Relaxed surfaces of ThCo2P2 (P4/nmm)

Miller indices refer to the conventional cell with roughly a = 4.0 Å, c = 9.2 Å. A slab's termination, or an adsorbate's site, needn't be the most stable one. Unless it was free, the lattice is the bulk crystal's, which may come from another functional.

A (100) slab (16 Co, 16 P and 8 Th atoms), relaxed in RPBE:
40
Lattice="4.0538 0 0 0 18.3158 0 0 0 21.7007" pbc="T T F"
P 3.04 4.494 7.575
P 3.04 13.652 7.575
Co 1.013 5.507 7.837
P 1.013 8.165 7.846
Co 1.013 14.664 7.837
P 1.013 17.323 7.846
Th 1.013 2.279 7.941
Th 1.013 11.437 7.941
Co 3.04 9.126 8.202
Co 3.04 18.284 8.202
Th 3.04 6.789 9.694
Th 3.04 15.947 9.694
Co 3.04 3.584 9.829
P 1.013 4.547 9.822
Co 3.04 12.742 9.829
P 1.013 13.705 9.822
Co 1.013 0.061 9.921
Co 1.013 9.219 9.921
P 3.04 1.292 9.971
P 3.04 10.45 9.971
P 1.013 7.865 11.73
P 1.013 17.023 11.73
Co 3.04 9.097 11.779
Co 3.04 18.255 11.779
P 3.04 4.611 11.879
Co 1.013 5.574 11.872
P 3.04 13.769 11.879
Co 1.013 14.732 11.872
Th 1.013 2.369 12.007
Th 1.013 11.527 12.007
Co 1.013 0.032 13.498
Co 1.013 9.19 13.498
Th 3.04 6.879 13.759
Th 3.04 16.037 13.759
P 3.04 0.993 13.855
Co 3.04 3.651 13.864
P 3.04 10.15 13.855
Co 3.04 12.809 13.864
P 1.013 4.664 14.125
P 1.013 13.822 14.125

A (100) slab with H added as an adsorbate (32 Co, 1 H, 32 P and 16 Th atoms), relaxed in RPBE with the first 40 atoms held:
81
Lattice="8.1076 0 0 0 18.3158 0 0 0 21.7007" pbc="T T F"
P 3.04 4.494 6.325
P 7.094 4.494 6.325
P 3.04 13.652 6.325
P 7.094 13.652 6.325
Co 1.013 5.507 6.587
Co 5.067 5.507 6.587
P 1.013 8.165 6.596
P 5.067 8.165 6.596
Co 1.013 14.665 6.587
Co 5.067 14.665 6.587
P 1.013 17.323 6.596
P 5.067 17.323 6.596
Th 1.013 2.279 6.691
Th 5.067 2.279 6.691
Th 1.013 11.437 6.691
Th 5.067 11.437 6.691
Co 3.04 9.126 6.952
Co 7.094 9.126 6.952
Co 3.04 18.284 6.952
Co 7.094 18.284 6.952
Th 3.04 6.789 8.444
Th 7.094 6.789 8.444
Th 3.04 15.947 8.444
Th 7.094 15.947 8.444
Co 3.04 3.584 8.579
Co 7.094 3.584 8.579
P 1.013 4.547 8.572
P 5.067 4.547 8.572
Co 3.04 12.742 8.579
Co 7.094 12.742 8.579
P 1.013 13.705 8.572
P 5.067 13.705 8.572
Co 1.013 0.061 8.671
Co 5.067 0.061 8.671
P 3.04 1.292 8.721
P 7.094 1.292 8.721
Co 1.013 9.219 8.671
Co 5.067 9.219 8.671
P 3.04 10.45 8.721
P 7.094 10.45 8.721
P 1.013 7.865 10.479
P 5.067 7.867 10.481
Co 3.041 9.099 10.528
Co 7.094 9.099 10.528
P 1.013 17.033 10.49
P 5.067 17.025 10.504
Co 3.021 18.267 10.539
Co 7.114 18.267 10.539
P 3.044 4.618 10.628
P 7.091 4.618 10.628
Co 1.013 5.574 10.624
Co 5.067 5.58 10.62
P 3.039 13.773 10.627
P 7.095 13.773 10.627
Co 1.013 14.734 10.622
Co 5.067 14.727 10.611
Th 5.067 2.377 10.741
Th 1.013 2.369 10.757
Th 1.013 11.525 10.751
Th 5.067 11.527 10.751
Co 5.067 0.075 12.238
Co 1.013 9.188 12.248
Co 5.067 9.194 12.248
Co 1.013 18.267 12.354
Th 3.038 6.88 12.514
Th 7.097 6.88 12.514
Th 3.019 16.023 12.534
Th 7.115 16.023 12.534
P 3.025 1.049 12.569
P 7.109 1.049 12.569
Co 3.049 3.647 12.6
Co 7.086 3.647 12.6
P 3.039 10.15 12.6
P 7.096 10.15 12.6
Co 3.044 12.795 12.608
Co 7.09 12.795 12.608
P 1.013 4.66 12.873
P 5.067 4.678 12.876
P 1.013 13.79 12.862
P 5.067 13.811 12.862
H 1.013 17.072 13.467

A (100) slab with N added as an adsorbate (32 Co, 1 N, 32 P and 16 Th atoms), relaxed in RPBE with the first 40 atoms held:
81
Lattice="8.1076 0 0 0 18.3158 0 0 0 21.7007" pbc="T T F"
P 3.04 4.494 6.325
P 7.094 4.494 6.325
P 3.04 13.652 6.325
P 7.094 13.652 6.325
Co 1.013 5.507 6.587
Co 5.067 5.507 6.587
P 1.013 8.165 6.596
P 5.067 8.165 6.596
Co 1.013 14.665 6.587
Co 5.067 14.665 6.587
P 1.013 17.323 6.596
P 5.067 17.323 6.596
Th 1.013 2.279 6.691
Th 5.067 2.279 6.691
Th 1.013 11.437 6.691
Th 5.067 11.437 6.691
Co 3.04 9.126 6.952
Co 7.094 9.126 6.952
Co 3.04 18.284 6.952
Co 7.094 18.284 6.952
Th 3.04 6.789 8.444
Th 7.094 6.789 8.444
Th 3.04 15.947 8.444
Th 7.094 15.947 8.444
Co 3.04 3.584 8.579
Co 7.094 3.584 8.579
P 1.013 4.547 8.572
P 5.067 4.547 8.572
Co 3.04 12.742 8.579
Co 7.094 12.742 8.579
P 1.013 13.705 8.572
P 5.067 13.705 8.572
Co 1.013 0.061 8.671
Co 5.067 0.061 8.671
P 3.04 1.292 8.721
P 7.094 1.292 8.721
Co 1.013 9.219 8.671
Co 5.067 9.219 8.671
P 3.04 10.45 8.721
P 7.094 10.45 8.721
P 1.013 7.861 10.53
P 5.067 7.881 10.486
Co 3.054 9.12 10.537
Co 7.081 9.12 10.537
P 1.013 17.027 10.48
P 5.067 17.02 10.477
Co 3.041 18.25 10.524
Co 7.094 18.25 10.524
Co 1.013 5.575 10.621
Co 5.067 5.571 10.642
P 3.037 13.786 10.627
P 7.097 13.786 10.627
Co 1.013 14.743 10.619
Co 5.067 14.735 10.624
Th 5.067 2.342 10.709
Th 1.013 2.374 10.735
P 3.031 4.63 10.652
P 7.103 4.63 10.652
Th 1.013 11.554 10.73
Th 5.067 11.552 10.744
Co 1.013 0.043 12.245
Co 5.067 0.021 12.245
Co 1.013 9.278 12.217
Co 5.067 9.179 12.327
P 3.045 10.255 12.542
P 7.089 10.255 12.543
Th 3.042 16.047 12.52
Th 7.092 16.047 12.52
P 3.047 0.998 12.588
P 7.087 0.998 12.588
Co 3.016 3.565 12.608
Co 7.118 3.565 12.608
Co 3.037 12.802 12.598
Co 7.098 12.802 12.598
Th 3.203 6.905 12.741
Th 6.932 6.905 12.74
P 5.067 4.472 12.78
P 1.013 4.661 12.861
P 1.013 13.838 12.875
P 5.067 13.827 12.876
N 5.067 7.625 13.609
